Relaxed point defects in Cu2BeGeSe4 (I-4)

Each is one defect in a periodic cell, named by the atoms that it adds and removes. Nearby atoms may have rearranged, and its site needn't be the most stable one. Unless it was free, the lattice is the bulk crystal's, which may come from another functional.

One interstitial H atom (Be6Cu12Ge6HSe24, charge +1), relaxed in r2SCAN+rVV10:
49
Lattice="2.7404 -8.2211 -5.325 2.7404 8.2211 -5.325 8.2211 -2.7404 5.325" pbc="T T T"
Cu 5.498 -2.733 -7.991
Be 8.312 -0.072 -7.91
Cu 5.115 3.052 -7.599
Se 4.057 -4.164 -6.751
Se 6.956 -1.349 -6.714
Se 4.045 1.215 -6.716
Ge 5.595 -5.39 -5.418
Cu 2.813 2.746 -5.352
Cu 8.271 -2.769 -5.296
Cu 2.807 -2.71 -5.343
Ge 5.547 -0.02 -5.308
Se 4.347 -7.066 -4.069
Se 12.287 -4.056 -3.927
Se 6.83 -4.046 -3.888
Se 4.199 -1.424 -3.915
Se 9.67 -1.427 -3.909
Se 6.829 1.439 -3.916
Se 4.194 4.052 -3.919
H 3.632 -6.012 -3.189
Cu 8.249 -5.516 -2.659
Be 10.951 -2.781 -2.7
Be 5.496 -2.73 -2.68
Cu 2.753 0.019 -2.675
Be 5.523 2.748 -2.685
Cu 8.237 0.006 -2.639
Cu 8.239 5.488 -2.636
Se 9.689 -9.52 -1.415
Se 6.817 -6.922 -1.384
Se 9.671 -4.071 -1.418
Se 4.216 -4.028 -1.365
Se 1.332 -1.417 -1.413
Se 6.807 -1.44 -1.408
Se 4.223 1.427 -1.432
Se 9.705 1.43 -1.421
Se 6.817 4.04 -1.403
Ge 8.253 -8.24 0.009
Cu 5.518 -5.493 0.017
Ge 2.753 -2.712 0.025
Ge 8.257 -2.74 -0.013
Cu 5.515 0.002 -0.007
Ge 8.262 2.725 -0.022
Cu 10.938 5.455 -0.025
Se 9.535 -6.715 1.359
Se 6.92 -4.145 1.398
Se 4.1 -1.299 1.407
Se 9.57 -1.289 1.375
Se 6.944 1.303 1.387
Be 8.219 -5.446 2.641
Be 8.248 -0.01 2.624

One interstitial H atom (Be6Cu12Ge6HSe24, charge -1), loosely relaxed in r2SCAN+rVV10:
49
Lattice="2.7404 -8.2211 -5.325 2.7404 8.2211 -5.325 8.2211 -2.7404 5.325" pbc="T T T"
Cu 5.457 -2.729 -7.979
Be 8.213 -0.036 -8.002
Se 4.003 -4.202 -6.749
Se 6.953 -1.348 -6.714
Se 4.045 1.311 -6.73
Cu 8.309 -2.865 -5.414
Ge 5.495 -0.009 -5.36
Ge 10.949 -0.022 -5.352
Ge 5.462 -5.483 -5.342
Cu 8.207 2.735 -5.326
Ge 5.451 5.458 -5.332
Se 6.752 -4.008 -3.959
Se 9.617 -1.457 -3.976
Se 4.174 -6.93 -3.929
Se 12.282 -3.927 -3.862
Se 4.131 -1.402 -3.947
Se 6.753 1.446 -3.939
Se 4.169 4.026 -3.916
Cu 2.725 -5.492 -2.686
Cu 8.143 -5.427 -2.663
Be 5.433 -2.725 -2.701
Be 10.938 -2.688 -2.682
Cu 2.674 0.036 -2.679
Cu 8.167 -0.033 -2.745
Be 5.519 2.775 -2.613
Cu 8.128 5.384 -2.589
Se 9.71 1.36 -1.621
Se 9.619 -9.591 -1.409
Se 6.757 -6.926 -1.411
Se 4.162 -4.052 -1.428
Se 9.634 -4.024 -1.441
Se 1.28 -1.45 -1.428
Se 6.744 -1.423 -1.436
Se 4.145 1.431 -1.428
Se 6.898 3.844 -1.305
Cu 10.97 -5.454 -0.054
Cu 10.951 0.022 -0.053
Ge 8.187 -2.734 -0.032
Cu 0.006 -0.004 -0.003
Cu 5.418 -0.025 -0.015
Ge 8.588 2.391 0.294
H 9.598 1.53 1.161
Se 9.558 -6.787 1.33
Se 6.892 -4.161 1.381
Se 4.037 -1.353 1.408
Se 9.472 -1.277 1.367
Se 6.766 1.277 1.447
Be 8.229 -5.5 2.569
Be 8.094 -0.018 2.646

One interstitial H atom (Be6Cu12Ge6HSe24, atomic moments summing to 0.7 μB), loosely relaxed in r2SCAN+rVV10:
49
Lattice="2.7404 -8.2211 -5.325 2.7404 8.2211 -5.325 8.2211 -2.7404 5.325" pbc="T T T"
Cu 5.509 -2.712 -8.029
Be 8.28 -0.115 -7.885
Cu 5.131 3.041 -7.607
Se 3.989 -4.085 -6.847
Se 6.958 -1.395 -6.677
Se 4.049 1.22 -6.701
Ge 5.548 -5.365 -5.393
Cu 8.307 -2.771 -5.276
Cu 2.812 -2.707 -5.34
Ge 5.559 -0.03 -5.302
Cu 2.801 2.742 -5.337
Se 4.294 -7.219 -4.017
Se 12.265 -4.046 -3.949
Se 4.218 -1.436 -3.917
Se 9.686 -1.418 -3.896
Se 6.867 1.45 -3.949
Se 4.203 4.038 -3.917
Se 6.894 -3.974 -3.826
H 3.613 -6.113 -3.191
Be 10.958 -2.777 -2.689
Be 5.552 -2.702 -2.673
Cu 2.77 0.029 -2.704
Be 5.533 2.707 -2.688
Cu 8.248 -5.486 -2.627
Cu 8.241 0.013 -2.635
Cu 8.245 5.486 -2.63
Se 4.246 1.417 -1.464
Se 9.694 -9.509 -1.423
Se 6.819 -6.94 -1.398
Se 4.232 -4.017 -1.393
Se 9.688 -4.05 -1.388
Se 1.352 -1.425 -1.439
Se 6.801 -1.396 -1.372
Se 9.704 1.438 -1.41
Se 6.815 4.034 -1.409
Cu 10.917 5.414 -0.07
Ge 8.261 -8.233 0.011
Cu 5.545 -5.467 -0.019
Ge 2.759 -2.732 0.016
Ge 8.258 -2.714 -0.017
Cu 5.469 0.007 0.004
Ge 8.233 2.716 -0.009
Se 9.543 -6.707 1.364
Se 6.931 -4.138 1.393
Se 4.091 -1.317 1.416
Se 9.55 -1.273 1.392
Se 6.881 1.313 1.377
Be 8.221 -5.446 2.641
Be 8.22 0.044 2.611
